Relaxed structures from a DFT study of Bi on As's site at the Ga core of the 90° Shockley partial in GaAs (F-43m)

They can include metastable forms and reference structures, such as a clean host or a free molecule. Learned potentials proposed many of the starting structures, and made any amorphous part.

The defect in the perfect supercell (As287BiGa288, charge -2), relaxed in r2SCAN:
576
Lattice="20.8284 -19.6372 0 20.8284 19.6372 0 0 0 16.0337" pbc="T T T"
As 20.832 -17.179 0
Ga 23.145 -16.362 0.001
As 16.2 -13.904 0
As 23.143 -13.908 -0.001
Ga 18.514 -13.088 0.001
Ga 25.456 -13.091 0.001
As 11.571 -10.634 -0.002
As 18.514 -10.634 -0.001
As 25.454 -10.637 0
Ga 13.884 -9.816 0
Ga 20.827 -9.817 0.001
Ga 27.767 -9.82 0.002
As 13.885 -7.363 -0.001
As 20.827 -7.364 -0.001
As 27.768 -7.364 0
Ga 9.257 -6.543 0
Ga 16.198 -6.545 0
Ga 23.14 -6.545 0
Ga 30.084 -6.548 0.006
As 9.259 -4.09 -0.001
As 16.198 -4.092 -0.002
As 30.036 -4.089 0.027
As 37.079 -4.09 0.025
Ga 4.633 -3.27 0
Ga 11.572 -3.272 0
Ga 18.511 -3.273 0
Ga 25.449 -3.271 0
As 4.631 -0.817 -0.001
As 11.572 -0.819 -0.001
As 18.514 -0.82 -0.002
As 25.454 -0.817 -0.001
As 32.382 -0.77 0.027
As 39.352 -0.814 0
Ga 0.006 0.005 0.002
Ga 6.944 0.001 0.001
Ga 13.886 -0.001 0
Ga 20.826 0.001 0
Ga 27.767 0.004 0.004
Ga 34.717 0.004 0.006
As 6.944 2.454 -0.001
As 13.887 2.452 -0.001
As 20.828 2.454 -0.001
As 27.769 2.458 -0.001
As 34.714 2.46 0
Ga 9.257 3.27 0.001
Ga 16.201 3.268 0
Ga 23.141 3.275 0
Ga 30.081 3.282 0
Ga 37.029 3.28 0.002
As 9.257 5.723 -0.001
As 16.203 5.721 0
As 23.143 5.729 -0.002
Ga 11.571 6.539 0.002
Ga 18.514 6.544 0.001
Ga 25.455 6.549 0
Ga 32.398 6.55 0
As 11.572 8.991 -0.001
As 18.516 8.998 -0.001
As 25.457 9.003 -0.002
Ga 13.898 9.782 0.02
Ga 20.829 9.819 0
Ga 27.77 9.823 0
As 13.902 12.225 0.025
As 20.832 12.274 0
As 27.771 12.276 -0.001
Ga 23.145 13.094 0.001
As 23.15 15.547 0
Ga 18.553 16.367 0.02
Ga 32.307 -3.206 0.15
Ga 19.672 -16.362 2.005
As 19.671 -13.908 2.004
As 26.615 -13.909 2.003
Ga 15.042 -13.086 2.005
Ga 21.984 -13.09 2.005
As 15.042 -10.633 2.003
As 21.984 -10.637 2.004
As 28.928 -10.638 2.003
Ga 10.413 -9.815 2.004
Ga 17.356 -9.816 2.005
Ga 24.296 -9.819 2.005
As 10.415 -7.362 2.003
As 17.356 -7.363 2.003
As 24.296 -7.365 2.004
As 31.24 -7.367 2.007
Ga 12.728 -6.544 2.004
Ga 19.669 -6.545 2.004
Ga 26.608 -6.546 2.006
Ga 33.551 -6.549 2.006
As 5.79 -4.089 2.003
As 12.729 -4.091 2.002
As 19.668 -4.092 2.002
As 26.584 -4.092 2.014
As 33.557 -4.09 2.048
Ga 8.102 -3.271 2.004
Ga 15.041 -3.273 2.004
Ga 21.98 -3.272 2.004
Ga 28.888 -3.269 2.024
Ga 35.873 -3.265 2.006
As 1.163 -0.816 2.005
As 8.102 -0.818 2.003
As 15.043 -0.819 2.003
As 21.983 -0.818 2.003
As 28.922 -0.813 2.009
As 35.874 -0.813 2.007
Ga 3.475 0.003 2.005
Ga 10.415 -0.001 2.005
Ga 17.357 -0.002 2.004
Ga 24.296 0.002 2.005
Ga 31.227 0.039 2.024
Ga 38.19 0.003 2.004
As 3.474 2.457 2.004
As 10.415 2.453 2.004
As 17.358 2.451 2.003
As 24.299 2.456 2.003
As 31.234 2.485 2.014
As 38.187 2.457 2.003
Ga 5.787 3.274 2.005
Ga 12.729 3.269 2.005
Ga 19.671 3.272 2.004
Ga 26.611 3.277 2.005
Ga 33.555 3.281 2.006
As 12.73 5.722 2.005
As 19.672 5.726 2.003
As 26.613 5.731 2.002
As 33.557 5.734 2.004
Ga 8.1 6.545 2.004
Ga 15.048 6.528 2.011
Ga 21.985 6.547 2.004
Ga 28.925 6.552 2.004
As 15.054 8.976 2.018
As 21.987 9.001 2.003
As 28.927 9.005 2.002
Ga 10.414 9.814 2.004
Ga 17.36 9.816 2.007
Ga 24.299 9.821 2.004
As 17.361 12.271 2.004
As 24.302 12.275 2.003
Ga 19.676 13.091 2.007
Ga 26.615 13.095 2.004
As 19.698 15.545 2.018
Ga 22.005 16.367 2.011
As 20.83 -17.181 4.007
Ga 23.143 -16.363 4.009
As 16.199 -13.908 4.007
As 23.143 -13.909 4.008
Ga 18.512 -13.09 4.009
Ga 25.457 -13.09 4.009
As 11.571 -10.633 4.007
As 18.513 -10.637 4.008
As 25.457 -10.636 4.007
Ga 13.884 -9.816 4.009
Ga 20.826 -9.818 4.009
Ga 27.77 -9.817 4.009
As 13.885 -7.362 4.007
As 20.825 -7.365 4.007
As 27.769 -7.363 4.008
Ga 9.258 -6.543 4.008
Ga 16.198 -6.545 4.008
Ga 23.137 -6.545 4.009
Ga 30.082 -6.541 4.011
As 9.261 -4.09 4.006
As 16.198 -4.092 4.006
As 23.128 -4.092 4.011
As 30.079 -4.087 4.01
As 37.033 -4.09 4.007
Ga 4.637 -3.27 4.011
Ga 11.573 -3.272 4.008
Ga 18.51 -3.274 4.007
Ga 25.436 -3.269 4.017
Ga 32.396 -3.269 4.033
As 4.633 -0.816 4.008
As 11.573 -0.819 4.007
As 18.514 -0.821 4.006
As 25.45 -0.815 4.009
As 32.394 -0.812 4.01
As 39.345 -0.817 4.008
Ga 0.002 0.002 4.009
Ga 6.945 0.002 4.009
Ga 13.886 -0.001 4.009
Ga 20.826 0.001 4.008
Ga 27.763 0.007 4.011
Ga 34.709 0.004 4.011
As 6.945 2.456 4.008
As 13.887 2.451 4.008
As 20.828 2.454 4.007
As 27.767 2.461 4.009
As 34.712 2.458 4.008
Ga 9.258 3.274 4.009
Ga 16.202 3.265 4.011
Ga 23.14 3.275 4.008
Ga 30.076 3.293 4.017
Ga 37.027 3.275 4.009
As 9.258 5.728 4.007
As 16.206 5.716 4.013
As 23.143 5.729 4.006
As 30.081 5.743 4.011
Ga 11.572 6.544 4.009
Ga 18.516 6.544 4.01
Ga 25.455 6.549 4.008
Ga 32.398 6.552 4.009
As 11.573 8.999 4.008
As 18.518 8.998 4.009
As 25.458 9.003 4.006
Ga 13.887 9.815 4.01
Ga 20.831 9.818 4.01
Ga 27.77 9.825 4.007
As 13.888 12.27 4.007
As 20.832 12.272 4.009
As 27.772 12.277 4.006
Ga 16.201 13.092 4.009
Ga 23.146 13.093 4.01
As 23.155 15.547 4.013
Ga 18.519 16.366 4.01
Ga 19.671 -16.363 6.013
As 19.671 -13.909 6.011
As 26.615 -13.909 6.011
Ga 15.041 -13.089 6.013
Ga 21.985 -13.09 6.013
As 15.042 -10.636 6.011
As 21.985 -10.637 6.011
As 28.929 -10.636 6.011
Ga 10.413 -9.814 6.013
Ga 17.355 -9.818 6.013
Ga 24.298 -9.818 6.013
As 10.415 -7.361 6.011
As 17.355 -7.364 6.011
As 24.297 -7.364 6.011
As 31.242 -7.363 6.012
Ga 12.728 -6.544 6.013
Ga 19.668 -6.546 6.013
Ga 26.609 -6.543 6.013
Ga 33.557 -6.548 6.013
As 5.795 -4.089 6.011
As 12.729 -4.091 6.011
As 19.662 -4.093 6.012
As 26.605 -4.089 6.011
As 33.562 -4.093 6.011
Ga 8.106 -3.27 6.013
Ga 15.042 -3.273 6.013
Ga 21.97 -3.272 6.013
Ga 28.919 -3.27 6.012
Ga 35.875 -3.271 6.013
As 1.161 -0.817 6.012
As 8.103 -0.817 6.011
As 15.043 -0.82 6.011
As 21.981 -0.818 6.011
As 28.924 -0.814 6.011
As 35.871 -0.817 6.012
Ga 3.474 0.002 6.013
Ga 10.416 0.001 6.013
Ga 17.358 -0.005 6.013
Ga 24.293 0.005 6.013
Ga 31.237 0.009 6.013
Ga 38.185 0.002 6.013
As 17.361 2.446 6.011
As 3.473 2.456 6.012
As 10.416 2.455 6.011
As 24.296 2.458 6.012
As 31.238 2.464 6.011
As 38.186 2.456 6.011
Ga 5.787 3.275 6.013
Ga 12.73 3.272 6.013
Ga 19.672 3.272 6.013
Ga 26.608 3.279 6.013
Ga 33.553 3.278 6.013
As 12.731 5.725 6.011
As 19.674 5.725 6.011
As 26.612 5.733 6.012
As 33.555 5.731 6.011
Ga 8.1 6.547 6.013
Ga 15.044 6.542 6.013
Ga 21.986 6.546 6.013
Ga 28.922 6.561 6.013
As 15.046 8.996 6.012
As 21.989 8.999 6.012
As 28.926 9.011 6.012
Ga 10.414 9.819 6.013
Ga 17.359 9.818 6.013
Ga 24.301 9.82 6.013
As 17.359 12.273 6.012
As 24.303 12.274 6.012
Ga 19.673 13.092 6.013
Ga 26.616 13.095 6.013
As 19.677 15.546 6.012
Ga 21.99 16.367 6.013
As 20.83 -17.181 8.016
Ga 23.143 -16.362 8.017
As 16.199 -13.908 8.016
As 23.143 -13.909 8.015
Ga 18.513 -13.09 8.017
Ga 25.457 -13.09 8.017
As 11.571 -10.633 8.015
As 18.513 -10.637 8.015
As 25.457 -10.636 8.015
Ga 13.884 -9.816 8.017
Ga 20.826 -9.818 8.017
Ga 27.77 -9.817 8.017
As 13.885 -7.363 8.016
As 20.826 -7.365 8.015
As 27.769 -7.363 8.015
Ga 9.257 -6.543 8.017
Ga 16.198 -6.545 8.017
Ga 23.138 -6.545 8.016
Ga 30.082 -6.541 8.015
As 9.26 -4.09 8.016
As 16.197 -4.092 8.016
As 23.129 -4.091 8.012
As 30.079 -4.087 8.013
As 37.033 -4.09 8.016
Ga 4.638 -3.27 8.014
Ga 11.572 -3.272 8.017
Ga 18.509 -3.274 8.018
Ga 25.437 -3.27 8.009
Ga 32.396 -3.269 7.993
As 4.633 -0.816 8.015
As 11.573 -0.819 8.015
As 18.513 -0.821 8.017
As 25.451 -0.815 8.014
As 32.395 -0.812 8.013
As 39.345 -0.817 8.015
Ga 0.002 0.002 8.017
Ga 6.946 0.002 8.017
Ga 13.886 -0.001 8.017
Ga 20.825 0.001 8.018
Ga 27.763 0.006 8.014
Ga 34.709 0.004 8.015
As 6.945 2.456 8.015
As 13.887 2.451 8.015
As 20.828 2.454 8.017
As 27.767 2.461 8.014
As 34.713 2.458 8.015
Ga 9.258 3.274 8.017
Ga 16.202 3.265 8.014
Ga 23.14 3.275 8.018
Ga 30.076 3.292 8.009
Ga 37.027 3.275 8.017
As 9.259 5.727 8.015
As 16.206 5.716 8.01
As 23.142 5.729 8.017
As 30.081 5.742 8.012
Ga 11.572 6.544 8.017
Ga 18.516 6.544 8.016
Ga 25.455 6.55 8.018
Ga 32.397 6.551 8.016
As 11.573 8.999 8.015
As 18.519 8.998 8.014
As 25.457 9.003 8.017
Ga 13.887 9.815 8.016
Ga 20.831 9.818 8.016
Ga 27.769 9.825 8.019
As 13.888 12.27 8.016
As 20.833 12.272 8.014
As 27.772 12.277 8.017
Ga 16.201 13.092 8.018
Ga 23.146 13.093 8.016
As 23.156 15.547 8.01
Ga 18.519 16.366 8.016
Ga 19.672 -16.362 10.021
As 19.671 -13.908 10.02
As 26.615 -13.909 10.019
Ga 15.042 -13.087 10.02
Ga 21.985 -13.09 10.021
As 15.042 -10.634 10.019
As 21.984 -10.637 10.019
As 28.928 -10.638 10.02
Ga 10.413 -9.815 10.022
Ga 17.356 -9.817 10.021
Ga 24.297 -9.818 10.02
As 10.414 -7.362 10.02
As 17.356 -7.363 10.02
As 24.296 -7.365 10.019
As 31.24 -7.367 10.016
Ga 12.727 -6.544 10.021
Ga 19.669 -6.545 10.021
Ga 26.608 -6.546 10.02
Ga 33.552 -6.549 10.021
As 5.79 -4.089 10.02
As 12.729 -4.091 10.02
As 19.668 -4.092 10.02
As 26.585 -4.091 10.009
As 33.557 -4.09 9.975
Ga 8.102 -3.271 10.021
Ga 15.041 -3.273 10.022
Ga 21.98 -3.272 10.021
Ga 28.888 -3.269 10.002
Ga 35.874 -3.265 10.021
As 1.164 -0.816 10.018
As 8.102 -0.818 10.02
As 15.043 -0.819 10.02
As 21.983 -0.818 10.02
As 28.922 -0.813 10.014
As 35.874 -0.813 10.016
Ga 3.476 0.003 10.02
Ga 10.415 -0.001 10.021
Ga 17.356 -0.002 10.022
Ga 24.296 0.002 10.021
Ga 31.227 0.038 10.002
Ga 38.19 0.003 10.022
As 3.475 2.457 10.019
As 10.415 2.452 10.019
As 17.358 2.451 10.02
As 24.298 2.456 10.02
As 31.233 2.484 10.009
As 38.187 2.457 10.02
Ga 5.787 3.274 10.021
Ga 12.729 3.269 10.02
Ga 19.67 3.273 10.022
Ga 26.611 3.277 10.021
Ga 33.555 3.28 10.02
As 12.73 5.721 10.018
As 19.672 5.726 10.02
As 26.613 5.731 10.02
As 33.557 5.733 10.019
Ga 8.1 6.545 10.021
Ga 15.048 6.527 10.014
Ga 21.985 6.547 10.022
Ga 28.925 6.552 10.022
As 15.054 8.976 10.005
As 21.987 9.001 10.021
As 28.927 9.006 10.021
Ga 10.415 9.814 10.022
Ga 17.361 9.816 10.019
Ga 24.299 9.821 10.022
As 17.361 12.271 10.019
As 24.302 12.275 10.02
Ga 19.676 13.091 10.019
Ga 26.614 13.095 10.022
As 19.699 15.545 10.005
Ga 22.005 16.367 10.014
Ga 32.309 -3.207 11.876
As 20.833 -17.178 12.023
Ga 23.146 -16.361 12.024
As 16.2 -13.905 12.023
As 23.144 -13.908 12.024
Ga 18.514 -13.088 12.025
Ga 25.457 -13.091 12.025
As 11.571 -10.634 12.024
As 18.514 -10.635 12.024
As 25.455 -10.637 12.023
Ga 13.884 -9.816 12.025
Ga 20.827 -9.817 12.025
Ga 27.768 -9.82 12.024
As 13.885 -7.363 12.024
As 20.827 -7.364 12.024
As 27.769 -7.364 12.023
Ga 9.257 -6.543 12.026
Ga 16.198 -6.545 12.025
Ga 23.14 -6.545 12.025
Ga 30.085 -6.548 12.02
As 9.259 -4.09 12.024
As 16.198 -4.092 12.024
As 23.137 -4.091 12.024
As 30.037 -4.088 11.996
As 37.08 -4.09 11.998
Ga 4.633 -3.27 12.025
Ga 11.571 -3.272 12.026
Ga 18.511 -3.273 12.026
Ga 25.448 -3.271 12.026
As 4.631 -0.817 12.024
As 11.572 -0.819 12.024
As 18.514 -0.82 12.024
As 25.454 -0.816 12.024
As 32.382 -0.771 11.996
As 39.352 -0.814 12.024
Ga 0.007 0.005 12.024
Ga 6.944 0 12.025
Ga 13.885 -0.001 12.025
Ga 20.826 0.001 12.026
Ga 27.766 0.005 12.022
Ga 34.717 0.004 12.02
As 6.944 2.453 12.024
As 13.887 2.452 12.024
As 20.828 2.454 12.024
As 27.769 2.458 12.024
As 34.714 2.459 12.023
Ga 9.257 3.27 12.025
Ga 16.201 3.268 12.026
Ga 23.141 3.275 12.026
Ga 30.081 3.282 12.026
Ga 37.029 3.279 12.024
As 9.257 5.723 12.023
As 16.202 5.721 12.023
As 23.143 5.728 12.024
As 30.083 5.735 12.025
Ga 11.571 6.539 12.024
Ga 18.514 6.544 12.025
Ga 25.455 6.549 12.026
Ga 32.398 6.55 12.026
As 11.572 8.991 12.024
As 18.516 8.998 12.024
As 25.457 9.003 12.024
Ga 13.898 9.782 12.006
Ga 20.828 9.82 12.026
Ga 27.77 9.823 12.026
As 13.903 12.225 11.998
As 20.831 12.274 12.024
As 27.772 12.276 12.024
Ga 16.206 13.088 12.029
Ga 23.145 13.094 12.025
As 23.15 15.548 12.023
Ga 18.554 16.367 12.006
Ga 19.684 -16.348 14.03
As 19.677 -13.898 14.028
As 26.607 -13.918 14.028
Ga 15.042 -13.088 14.03
Ga 21.99 -13.084 14.03
As 28.91 -10.659 14.029
As 15.042 -10.635 14.028
As 21.987 -10.632 14.028
Ga 10.413 -9.815 14.03
Ga 17.356 -9.817 14.03
Ga 24.3 -9.815 14.03
As 10.414 -7.362 14.028
As 17.356 -7.363 14.028
As 24.299 -7.362 14.028
As 31.212 -7.41 14.028
Ga 33.557 -6.734 14.029
Ga 12.727 -6.544 14.03
Ga 19.669 -6.545 14.03
Ga 26.613 -6.544 14.03
As 5.79 -4.089 14.028
As 12.729 -4.091 14.028
As 19.668 -4.092 14.028
As 26.609 -4.089 14.028
Bi 33.558 -4.09 14.029
Ga 8.102 -3.271 14.03
Ga 15.041 -3.273 14.03
Ga 21.98 -3.272 14.03
Ga 28.922 -3.264 14.03
Ga 36.05 -3.208 14.029
As 1.161 -0.817 14.028
As 8.102 -0.818 14.028
As 15.043 -0.819 14.028
As 21.984 -0.818 14.028
As 28.922 -0.812 14.028
As 35.906 -0.772 14.028
Ga 3.473 0 14.03
Ga 10.415 0 14.03
Ga 17.356 -0.002 14.03
Ga 24.297 0.002 14.03
Ga 31.233 0.006 14.03
Ga 38.211 0.036 14.03
As 3.471 2.453 14.028
As 10.415 2.453 14.028
As 17.358 2.451 14.028
As 24.299 2.456 14.028
As 31.24 2.461 14.028
As 38.2 2.482 14.029
Ga 5.783 3.268 14.03
Ga 12.729 3.271 14.03
Ga 19.671 3.273 14.03
Ga 26.612 3.276 14.03
Ga 33.555 3.277 14.03
As 12.73 5.723 14.028
As 19.672 5.726 14.028
As 26.613 5.73 14.028
As 33.556 5.73 14.028
Ga 8.091 6.53 14.03
Ga 15.045 6.538 14.03
Ga 21.985 6.547 14.03
Ga 28.925 6.553 14.03
As 15.045 8.99 14.029
As 21.986 9.001 14.028
As 28.927 9.006 14.028
Ga 10.391 9.784 14.03
Ga 17.357 9.814 14.03
Ga 24.299 9.821 14.03
As 17.364 12.269 14.029
As 24.301 12.275 14.028
Ga 19.676 13.095 14.03
Ga 26.614 13.095 14.03
As 19.682 15.549 14.029
Ga 21.994 16.366 14.03
As 23.137 -4.091 16.032
As 30.084 5.735 16.032
Ga 16.206 13.088 16.031
